Relaxed point defects in Mg3As2O8 (R-3m)

Each is one defect in a periodic cell, named by the atoms that it adds and removes. Nearby atoms may have rearranged, and its site needn't be the most stable one. Unless it was free, the lattice is the bulk crystal's, which may come from another functional.

One Mg vacancy (As26Mg38O104, charge -2), relaxed in r2SCAN:
168
Lattice="-11.9582 3.452 -4.4629 -8.9687 -8.6301 4.4629 -2.9896 12.0822 4.4629" pbc="T T T"
O -13.554 2.523 -3.36
O -10.379 2.538 -3.368
O -11.954 5.285 -3.349
Mg -11.955 1.721 -2.236
Mg -5.984 1.725 -2.232
Mg -13.457 4.307 -2.244
Mg -10.463 4.302 -2.205
O -10.373 0.922 -1.166
O -7.564 0.921 -1.165
O -8.967 3.334 -1.164
O -12.01 3.43 -1.165
O -5.925 3.437 -1.159
O -17.94 -1.827 -1.092
O -14.943 -1.718 -1.124
O -16.372 0.913 -1.135
O -13.564 0.909 -1.131
O -4.386 0.909 -1.123
O -14.964 3.336 -1.134
O -13.342 6.089 -1.119
O -10.543 6.11 -1.146
O -11.953 8.522 -1.117
O -14.922 8.638 -1.115
O -13.543 11.261 -1.107
As -17.936 -3.456 -0.611
As -14.968 1.718 -0.629
As -8.968 1.726 -0.612
As -2.986 1.724 -0.621
As -11.941 6.899 -0.608
As -14.949 12.076 -0.622
As -14.945 -1.719 0.624
As -8.968 -1.694 0.63
As -17.955 3.455 0.607
As -12.026 3.466 0.6
As -5.915 3.469 0.605
As -14.927 8.638 0.631
As -8.97 8.606 0.625
O -10.672 4.314 1.01
O -7.267 4.318 1.015
O -17.935 -3.454 1.138
O -11.949 -3.437 1.136
O -14.942 -3.34 1.118
O -8.968 -3.325 1.122
O -19.517 -0.905 1.109
O -16.352 -0.904 1.109
O -13.544 -0.902 1.12
O -10.376 -0.895 1.127
O -7.562 -0.891 1.123
O -4.401 -0.913 1.107
O -14.973 1.718 1.117
O -8.971 1.656 1.072
O -2.977 1.721 1.125
O -17.943 1.833 1.116
O -12.021 1.841 1.107
O -5.924 1.844 1.11
O -19.352 4.246 1.146
O -16.554 4.267 1.119
O -13.457 4.254 1.099
O -4.48 4.251 1.105
O -11.948 6.899 1.134
O -5.98 6.893 1.13
O -14.932 7.02 1.135
O -8.967 6.988 1.104
O -16.331 9.448 1.132
O -13.523 9.443 1.136
O -10.368 9.435 1.12
O -7.567 9.432 1.113
O -14.952 12.074 1.126
O -11.954 12.184 1.093
O -17.885 6.926 1.165
Mg -13.444 -4.308 2.225
Mg -10.455 -4.3 2.233
Mg -7.471 -4.318 2.226
Mg -17.933 -1.726 2.223
Mg -11.942 -1.695 2.231
Mg -6.004 -1.705 2.211
Mg -19.433 0.863 2.231
Mg -16.448 0.861 2.235
Mg -13.458 0.886 2.243
Mg -4.491 0.883 2.239
Mg -10.442 1.021 2.238
Mg -7.503 1.026 2.241
Mg -20.931 3.453 2.24
Mg -14.977 3.454 2.223
Mg -2.961 3.45 2.241
Mg -10.435 5.88 2.222
Mg -7.496 5.883 2.227
Mg -16.438 6.049 2.245
Mg -13.446 6.021 2.224
Mg -4.479 6.019 2.221
Mg -19.432 6.055 2.205
Mg -17.939 8.636 2.237
Mg -5.996 8.6 2.234
Mg -16.442 11.22 2.233
Mg -13.439 11.232 2.234
Mg -10.465 11.223 2.237
Mg -7.482 11.206 2.23
Mg -16.438 -4.327 2.258
Mg -11.933 8.609 2.252
O -11.946 -5.286 3.337
O -8.97 -5.17 3.336
O -16.349 -2.52 3.315
O -13.54 -2.528 3.34
O -7.57 -2.53 3.343
O -14.951 -0.107 3.348
O -17.94 0.001 3.333
O -11.958 0.011 3.335
O -5.99 0.005 3.328
O -16.544 2.636 3.344
O -17.941 5.071 3.349
O -20.928 5.181 3.326
O -14.96 5.184 3.34
O -10.376 7.796 3.34
O -7.562 7.8 3.337
O -4.392 7.807 3.345
O -8.97 10.23 3.341
O -5.988 10.342 3.328
O -11.955 10.36 3.34
O -10.371 -2.528 3.351
O -8.971 -0.083 3.359
O -19.347 2.631 3.353
O -10.671 2.587 3.448
O -13.459 2.653 3.359
O -4.481 2.65 3.365
O -12.014 5.061 3.354
O -5.916 5.063 3.357
O -8.967 5.248 3.391
O -19.515 7.819 3.368
O -16.341 7.833 3.362
O -13.536 7.817 3.357
O -14.937 10.261 3.352
O -7.267 2.591 3.453
As -8.968 -1.702 3.838
As -17.946 3.451 3.842
As -8.97 8.599 3.832
As -14.95 -1.73 3.85
As -12.024 3.435 3.859
As -5.913 3.438 3.863
As -14.934 8.639 3.851
As -8.96 -5.177 5.083
As -11.958 0.005 5.078
As -20.926 5.183 5.075
As -14.95 5.181 5.085
As -8.969 5.178 5.076
As -5.992 10.347 5.077
O -10.361 -4.362 5.582
O -8.967 -1.726 5.592
O -11.956 -1.619 5.58
O -13.368 0.803 5.587
O -10.559 0.795 5.613
O -17.935 3.445 5.589
O -12.012 3.468 5.623
O -14.959 3.562 5.59
O -8.97 3.569 5.628
O -19.517 5.992 5.558
O -16.353 5.993 5.578
O -13.55 5.997 5.587
O -10.373 5.984 5.628
O -7.564 5.982 5.63
O -8.972 8.627 5.586
O -5.989 8.725 5.575
Mg -10.458 -2.586 6.691
Mg -13.462 2.584 6.702
Mg -10.468 2.602 6.669
Mg -11.952 5.18 6.695
Mg -7.487 7.754 6.692
O -11.963 1.615 7.81
O -13.541 4.365 7.812
O -10.377 4.366 7.831
